Relaxed surfaces of AgCuIn10S16 (P-4m2)

Miller indices refer to the conventional cell with roughly a = 7.7 Å, c = 10.9 Å. A slab's termination, or an adsorbate's site, needn't be the most stable one. Unless it was free, the lattice is the bulk crystal's, which may come from another functional.

A (111) slab (3 Ag, 3 Cu, 30 In and 48 S atoms), relaxed in r2SCAN with the first 43 atoms held:
84
Lattice="10.7948 0 0 5.3974 12.096 0 0 0 30.3561" pbc="T T F"
In 2.699 3.65 11.554
S 9.532 7.825 12.03
S 6.756 1.824 12.14
In 9.358 1.884 12.083
S 1.247 1.72 12.214
S 3.962 7.968 12.294
In 12.185 7.986 12.254
Cu 5.397 0.027 12.763
S 9.36 4.182 13.231
In 6.788 4.164 13.272
S 6.644 10.43 13.312
S 12.154 10.326 13.385
In 14.755 10.266 13.443
S 4.135 4.325 13.496
In 8.096 8.5 13.972
S 9.548 0.608 14.446
S 4.038 0.612 14.573
S 6.66 6.543 14.601
In 4.007 6.819 14.595
S 12.23 6.84 14.556
In 1.437 0.601 14.655
Ag 10.795 4.871 15.178
In 12.232 9.14 15.701
S 1.435 2.902 15.8
In 4.007 2.923 15.761
S 6.66 3.199 15.755
S 14.833 9.13 15.783
S 9.548 9.134 15.91
In 8.096 1.242 16.384
S 4.135 5.416 16.861
In 9.358 11.571 16.913
S 12.042 11.408 17.044
S 6.756 11.512 16.971
In 6.788 5.578 17.084
S 9.36 5.559 17.125
Cu 5.397 9.715 17.593
In 1.391 1.755 18.102
S 3.962 1.774 18.062
S 12.042 8.021 18.142
S 6.756 7.917 18.216
S 9.532 1.917 18.326
In 9.358 7.858 18.273
In 13.493 6.091 18.802
S 15.023 10.316 7.171
S 9.088 10.657 7.337
In 6.559 10.745 7.74
S 6.566 0.846 8.304
S 1.417 0.914 8.749
In 3.994 0.749 8.788
In 13.492 11.002 8.988
S 4.186 3.214 9.539
S 9.325 3.038 9.738
S 12.03 9.018 9.702
In 9.599 9.576 9.691
S 7.051 9.237 9.761
In 6.757 2.87 9.858
Ag 5.824 7.431 10.841
S 6.963 5.302 10.885
S 12.084 5.635 10.871
In 6.811 11.589 10.894
In 9.572 5.243 11.013
S 14.943 11.543 11.091
S 9.412 11.665 11.06
In 9.587 4.382 19.256
S 14.839 10.194 19.324
S 9.571 10.266 19.329
In 12.241 10.292 19.399
Ag 5.763 2.376 19.526
S 12.092 4.118 19.542
S 6.956 4.47 19.5
In 6.613 6.867 20.469
In 9.611 0.246 20.606
S 7.047 0.559 20.551
S 1.256 0.763 20.682
S 9.217 6.53 20.667
S 4.113 6.606 20.896
Cu 10.777 7.662 21.446
In 8.13 10.902 21.363
In 4.158 9.103 21.608
S 12.337 9.007 21.763
S 6.661 8.896 22.077
In 11.97 11.329 22.64
S 14.512 11.302 23.003
S 9.629 11.572 23.236

A (210) slab (3 Ag, 3 Cu, 30 In and 48 S atoms), relaxed in r2SCAN with the first 34 atoms held:
84
Lattice="10.825 0 0 0 17.068 0 0 0 26.5875" pbc="T T F"
S 4.142 12.077 11.512
S 9.586 3.303 11.632
S 4.082 3.426 11.571
In 1.483 3.466 11.551
In 6.771 11.837 11.633
S 9.34 11.839 11.631
S 1.485 5.92 12.322
In 4.054 5.918 12.32
S 6.683 14.443 12.301
Cu 5.412 1.707 12.431
In 2.71 10.241 12.431
S 1.485 14.562 12.539
In 4.054 14.563 12.541
S 6.683 6.039 12.56
S 9.586 0.11 13.229
In 6.771 8.645 13.228
S 9.34 8.642 13.23
S 4.142 8.404 13.349
In 1.483 17.016 13.31
S 4.082 17.056 13.29
S 1.239 2.505 14.027
S 6.743 2.566 14.15
Ag 0 6.827 14.137
S 6.743 11.088 14.125
In 9.342 11.068 14.085
In 8.115 15.361 14.137
In 9.342 2.586 14.19
S 1.239 11.149 14.247
S 4.142 5.25 14.926
In 6.771 5.01 15.046
S 9.34 5.012 15.045
S 9.586 13.544 15.046
In 1.483 13.707 14.965
S 4.082 13.667 14.985
S 1.139 16.203 7.075
S 7.06 16.368 7.299
In 9.609 16.457 7.637
S 4.142 1.906 7.875
Ag 0.052 3.353 8.124
S 9.199 1.79 8.187
In 6.629 1.693 8.344
S 6.724 4.326 8.676
S 1.754 4.647 8.946
In 2.669 17.063 8.851
In 4.258 4.148 9.195
S 9.602 6.983 9.634
S 4.016 6.755 9.821
S 4.134 15.234 9.809
S 9.157 15.475 9.901
In 6.572 15.748 9.851
Cu 5.509 8.222 10.003
In 1.345 6.916 10.073
S 1.296 9.441 10.407
S 7.024 9.573 10.527
In 8.122 5.168 10.648
In 9.366 0.875 10.745
S 1.232 0.96 10.755
S 6.764 1.004 10.777
In 9.605 9.291 10.875
Ag 10.47 13.92 11.183
Cu 4.951 11.657 15.303
S 6.71 7.621 15.704
In 4.157 16.367 15.697
S 1.54 7.597 15.836
S 1.617 16.096 15.835
In 2.726 3.346 16.004
In 4.105 7.642 15.962
S 6.687 16.221 16.065
In 6.81 1.779 16.54
S 3.875 10.231 16.606
S 9.369 1.749 16.665
S 9.637 10.319 16.705
In 1.288 9.871 16.806
S 4.215 1.552 16.953
In 9.443 4.247 17.411
S 6.867 4.155 17.529
In 8.181 8.457 17.71
S 1.23 4.157 17.836
In 1.435 6.721 18.206
S 4.029 6.587 18.305
S 9.688 6.598 18.605
In 4.319 9.008 18.872
S 1.799 9.181 19.263
S 6.656 9.447 19.388
